Relaxed structures: Pm-3m FeRh(110) on Cmc21 BaMgF4(010)

2 cells of FeRh(110) on 1 of BaMgF4(010), with [1-10] along [100]; the film is strained by −2.6% and −3.4% in the plane and +3.3% along its normal. The learned potential PET-MAD placed the film on the substrate, for up to three pairs of terminations. DFT then relaxed up to 6 Å on each side of the interface, with the rest of the substrate held and the rest of the film rigid, and the same atoms of each slab alone.

The interface (6 Ba, 24 F, 12 Fe, 6 Mg and 12 Rh atoms), relaxed in r2SCAN+rVV10:
60
Lattice="4.1085 0 0 0 5.7646 0 0 0 46.08" pbc="T T F"
F 2.054 4.315 6.636
F 2.054 1.431 7.011
Ba 4.106 2.891 7.5
Mg 2.055 5.606 8.077
F 0 5.572 8.248
F 2.054 3.886 9.158
F 2.054 0.961 9.709
F 0.001 2.664 10.538
Mg 2.055 2.69 10.681
Ba 0 5.752 11.509
F 2.054 4.199 11.867
F 2.054 1.515 12.235
F 0 4.397 13.757
F 0 1.317 14.125
Ba 2.054 2.869 14.484
Mg 0 5.569 15.31
F 2.054 5.54 15.434
F 0 3.819 16.24
F 0 0.937 16.875
F 2.054 2.657 17.681
Mg 0 2.687 17.805
Ba 2.054 5.752 18.631
F 0 4.199 18.99
F 0 1.515 19.358
F 2.054 4.397 20.88
F 2.054 1.317 21.248
Ba 4.108 2.858 21.632
Mg 2.053 5.574 22.424
F 4.107 5.536 22.536
F 2.052 3.879 23.45
F 2.051 0.996 23.944
F 4.105 2.679 24.84
Mg 2.051 2.668 25.001
Ba 4.105 5.635 25.647
F 2.05 4.172 26.198
F 2.05 1.361 26.436
Fe 2.044 1.322 28.547
Fe 2.044 4.193 28.555
Rh 4.098 2.762 28.906
Rh 4.098 5.632 28.91
Fe 4.095 1.318 30.916
Rh 2.041 2.753 30.899
Fe 4.095 4.19 30.917
Rh 2.041 5.638 30.899
Fe 2.047 1.311 33.052
Rh 4.1 2.753 33.072
Fe 2.047 4.196 33.052
Rh 4.1 5.635 33.07
Fe 4.092 1.311 35.215
Rh 2.038 2.752 35.215
Fe 4.092 4.194 35.215
Rh 2.038 5.635 35.215
Fe 2.038 1.311 37.395
Rh 4.092 2.752 37.395
Fe 2.038 4.194 37.395
Rh 4.092 5.635 37.395
Fe 4.092 1.311 39.576
Rh 2.038 2.752 39.576
Fe 4.092 4.194 39.576
Rh 2.038 5.635 39.576

The strained slab of Pm-3m FeRh(110) alone (12 Fe and 12 Rh atoms), relaxed in r2SCAN+rVV10:
24
Lattice="4.1085 0 0 0 5.7646 0 0 0 24" pbc="T T F"
Fe 2.062 1.278 6.524
Fe 2.062 4.161 6.524
Rh 0.007 2.72 6.747
Rh 0.007 5.602 6.747
Fe 0.007 1.278 8.772
Rh 2.062 2.72 8.775
Fe 0.007 4.161 8.772
Rh 2.062 5.602 8.775
Fe 2.061 1.278 10.935
Rh 0.007 2.72 10.939
Fe 2.061 4.161 10.935
Rh 0.007 5.602 10.939
Fe 0.007 1.278 13.09
Rh 2.061 2.72 13.09
Fe 0.007 4.161 13.09
Rh 2.061 5.602 13.09
Fe 2.061 1.278 15.271
Rh 0.007 2.72 15.271
Fe 2.061 4.161 15.271
Rh 0.007 5.602 15.271
Fe 0.007 1.278 17.452
Rh 2.061 2.72 17.452
Fe 0.007 4.161 17.452
Rh 2.061 5.602 17.452
